Relaxed structures: Fm-3m VH2(111) on P63mc AlN(0001)A

4 cells of VH2(111) on 4 of AlN(0001)A, with [1-10] along [11-20]; the film is strained by +4.9% and +4.9% in the plane and −3.7% along its normal. The learned potential PET-MAD placed the film on the substrate, for up to three pairs of terminations. DFT then relaxed up to 6 Å on each side of the interface, with the rest of the substrate held and the rest of the film rigid, and the same atoms of each slab alone.

The interface (36 Al, 32 H, 36 N and 16 V atoms), relaxed in r2SCAN+rVV10:
120
Lattice="6.2031 0 0 -3.1016 5.3721 0 0 0 44.8" pbc="T T F"
Al 4.652 2.683 7.197
N 4.652 1.018 8.038
N -0.111 3.517 8.041
N 3.21 3.516 8.04
N 1.548 0.893 8.282
Al 1.549 4.474 8.44
Al 0.085 1.739 8.798
Al 3.015 1.738 8.798
Al -1.552 4.575 8.798
N 1.549 4.475 10.456
N -0.009 1.795 10.662
N 3.11 1.794 10.662
N -1.552 4.465 10.662
Al 1.55 0.893 11.215
Al 4.651 0.88 11.198
Al 0.01 3.589 11.198
Al 3.088 3.586 11.196
N 1.551 0.895 13.092
N 4.652 0.895 13.092
N 0 3.581 13.092
N 3.102 3.581 13.092
Al 0 1.791 13.68
Al 3.102 1.791 13.68
Al -1.551 4.477 13.68
Al 1.551 4.477 13.68
N 0 1.791 15.578
N 3.102 1.791 15.578
N -1.551 4.477 15.578
N 1.551 4.477 15.578
Al 1.551 0.895 16.166
Al 4.652 0.895 16.166
Al 0 3.581 16.166
Al 3.102 3.581 16.166
N 1.551 0.895 18.064
N 4.652 0.895 18.064
N 0 3.581 18.064
N 3.102 3.581 18.064
Al 0 1.791 18.652
Al 3.102 1.791 18.652
Al -1.551 4.477 18.652
Al 1.551 4.477 18.652
N 0 1.791 20.549
N 3.102 1.791 20.549
N -1.551 4.477 20.549
N 1.551 4.477 20.549
Al 1.551 0.895 21.138
Al 4.652 0.895 21.138
Al 0 3.581 21.138
Al 3.102 3.581 21.138
N 1.551 0.895 23.035
N 4.652 0.895 23.035
N 0 3.581 23.035
N 3.102 3.581 23.035
Al -0.007 1.795 23.626
Al 3.109 1.795 23.626
Al -1.551 4.468 23.626
Al 1.551 4.477 23.607
N -0.007 1.795 25.537
N 3.11 1.795 25.536
N -1.55 4.468 25.536
N 1.551 4.477 25.474
Al 1.551 0.895 26.01
Al 4.653 0.844 26.146
Al 0.045 3.607 26.145
Al 3.057 3.607 26.146
N 1.552 0.895 27.934
N 4.653 0.91 28.003
N -0.012 3.575 28.003
N 3.115 3.574 28.003
Al -0.018 1.802 28.242
Al 3.121 1.802 28.243
Al -1.55 4.455 28.243
H 1.552 4.477 29.749
H 0.006 1.788 29.979
H 3.098 1.788 29.98
H -1.55 4.482 29.98
V 4.654 0.834 30.281
V 0.055 3.612 30.281
V 3.049 3.613 30.281
V 1.551 0.896 30.373
H -1.55 2.686 30.771
H 1.552 2.697 30.767
H 0.01 5.367 30.768
H 3.093 5.367 30.767
H 1.55 0.897 32.123
H 4.652 0.899 32.07
H -0.003 3.582 32.069
H 3.102 3.582 32.07
V 1.551 2.693 32.548
V 0.006 5.369 32.549
V 3.096 5.369 32.548
V -1.552 2.687 32.56
H -0.005 1.795 33.086
H 3.104 1.794 33.086
H -1.552 4.475 33.086
H 1.55 4.478 33.087
H 3.097 0.003 34.375
H 6.199 0.003 34.375
H 1.546 2.689 34.375
H 4.648 2.689 34.375
V -0.003 1.794 34.899
V 3.098 1.794 34.899
V -1.554 4.48 34.899
V 1.547 4.48 34.899
H 1.547 0.898 35.381
H 4.648 0.898 35.381
H -0.004 3.584 35.381
H 3.098 3.584 35.381
H 0.009 1.774 36.733
H 3.11 1.774 36.733
H -1.542 4.46 36.733
H 1.56 4.46 36.733
V 1.563 0.874 37.105
V 4.664 0.874 37.105
V 0.012 3.56 37.105
V 3.114 3.56 37.105
H 1.559 2.663 37.804
H 4.66 2.663 37.804
H 0.008 5.349 37.804
H 3.109 5.349 37.804

The strained slab of Fm-3m VH2(111) alone (32 H and 16 V atoms), relaxed in r2SCAN+rVV10:
48
Lattice="6.2031 0 0 -3.1016 5.3721 0 0 0 21.6" pbc="T T F"
H 0.025 1.783 6.673
H 3.127 1.783 6.673
H -1.526 4.469 6.673
H 1.576 4.469 6.673
V 1.57 0.891 7.421
V 4.672 0.891 7.421
V 0.02 3.577 7.421
V 3.121 3.577 7.421
H -1.528 2.679 7.814
H 1.574 2.679 7.814
H -3.079 5.365 7.814
H 0.023 5.365 7.814
H 1.571 0.89 9.146
H 4.672 0.889 9.146
H 0.02 3.576 9.146
H 3.122 3.576 9.146
V -1.527 2.678 9.618
V 1.574 2.678 9.618
V -3.078 5.364 9.618
V 0.024 5.364 9.618
H 0.02 1.786 10.144
H 3.121 1.786 10.144
H -1.531 4.472 10.144
H 1.57 4.472 10.144
H 0.005 0.002 11.43
H 3.106 0.002 11.43
H -1.546 2.688 11.43
H 1.555 2.688 11.43
V 0.006 1.793 11.955
V 3.107 1.793 11.955
V -1.545 4.479 11.955
V 1.556 4.479 11.955
H 1.556 0.896 12.437
H 4.657 0.896 12.437
H 0.005 3.582 12.437
H 3.107 3.582 12.437
H 0.018 1.773 13.789
H 3.119 1.773 13.789
H -1.533 4.459 13.789
H 1.569 4.459 13.789
V 1.572 0.873 14.161
V 4.674 0.873 14.161
V 0.021 3.559 14.161
V 3.123 3.559 14.161
H -1.534 2.662 14.86
H 1.568 2.662 14.86
H -3.085 5.348 14.86
H 0.017 5.348 14.86

The interface (36 Al, 32 H, 36 N and 16 V atoms), relaxed in r2SCAN+rVV10:
120
Lattice="6.2031 0 0 -3.1016 5.3721 0 0 0 44.8" pbc="T T F"
N -0.026 3.592 7.15
N 3.122 3.594 7.147
N 1.55 0.866 7.15
Al -1.552 4.475 7.597
Al 0.213 1.912 7.683
Al 2.885 1.915 7.682
Al 1.548 4.227 7.682
N -0.023 1.776 9.537
N 3.123 1.777 9.536
N 1.55 4.501 9.536
N -1.551 4.476 9.566
Al 1.55 0.866 10.111
Al 4.651 0.894 10.137
Al -0.026 3.595 10.111
Al 3.126 3.595 10.111
N 1.551 0.895 12.008
N 4.652 0.895 12.008
N 0 3.581 12.008
N 3.102 3.581 12.008
Al 0 1.791 12.597
Al 3.102 1.791 12.597
Al -1.551 4.477 12.597
Al 1.551 4.477 12.597
N 0 1.791 14.494
N 3.102 1.791 14.494
N -1.551 4.477 14.494
N 1.551 4.477 14.494
Al 1.551 0.895 15.083
Al 4.652 0.895 15.083
Al 0 3.581 15.083
Al 3.102 3.581 15.083
N 1.551 0.895 16.98
N 4.652 0.895 16.98
N 0 3.581 16.98
N 3.102 3.581 16.98
Al 0 1.791 17.569
Al 3.102 1.791 17.569
Al -1.551 4.477 17.569
Al 1.551 4.477 17.569
N 0 1.791 19.466
N 3.102 1.791 19.466
N -1.551 4.477 19.466
N 1.551 4.477 19.466
Al 1.551 0.895 20.055
Al 4.652 0.895 20.055
Al 0 3.581 20.055
Al 3.102 3.581 20.055
N 1.551 0.895 21.952
N 4.652 0.895 21.952
N 0 3.581 21.952
N 3.102 3.581 21.952
Al 0 1.791 22.541
Al 3.102 1.791 22.541
Al -1.551 4.477 22.541
Al 1.551 4.477 22.541
N 3.102 1.795 24.433
N -1.554 4.475 24.433
N 1.554 4.475 24.433
N 0 1.791 24.466
Al 1.568 0.886 25.017
Al 4.635 0.886 25.018
Al 0 3.601 25.019
Al 3.102 3.582 25.023
N 1.581 0.88 26.917
N 4.622 0.88 26.917
N 0 3.614 26.921
N 3.101 3.584 26.933
Al 0 1.789 27.368
Al 3.101 1.803 27.572
Al -1.559 4.473 27.573
Al 1.559 4.473 27.573
N 0.003 1.771 29.168
H 1.753 2.745 29.458
H 4.461 2.753 29.455
H 3.113 5.143 29.478
H 0.003 5.351 29.501
V 1.445 0.932 30.216
V 4.768 0.932 30.218
V 0.005 3.432 30.22
V 3.106 3.555 30.156
H 3.108 1.739 30.747
H -1.523 4.46 30.745
H 1.534 4.46 30.744
H 0.007 1.767 30.974
H 1.572 0.859 32.012
H 4.65 0.858 32.014
H 0.01 3.566 32.015
H 3.111 3.552 31.952
V 3.111 1.77 32.526
V -1.548 4.444 32.525
V 1.567 4.444 32.525
V 0.008 1.761 32.581
H 1.569 2.663 33.074
H 4.647 2.664 33.074
H 0.007 5.343 33.057
H 3.109 5.33 33.073
H 0.01 1.758 34.358
H 3.111 1.758 34.358
H -1.541 4.444 34.358
H 1.56 4.444 34.358
V 1.56 2.655 34.882
V 4.662 2.655 34.882
V 0.01 5.341 34.882
V 3.111 5.341 34.882
H 1.561 0.863 35.364
H 4.663 0.863 35.364
H 0.01 3.549 35.364
H 3.112 3.549 35.364
H -1.518 2.656 36.716
H 1.584 2.656 36.716
H -3.069 5.342 36.716
H 0.033 5.342 36.716
V 1.589 0.865 37.088
V 4.691 0.865 37.088
V 0.039 3.551 37.088
V 3.14 3.551 37.088
H 0.038 1.756 37.787
H 3.14 1.756 37.787
H -1.513 4.442 37.787
H 1.589 4.442 37.787
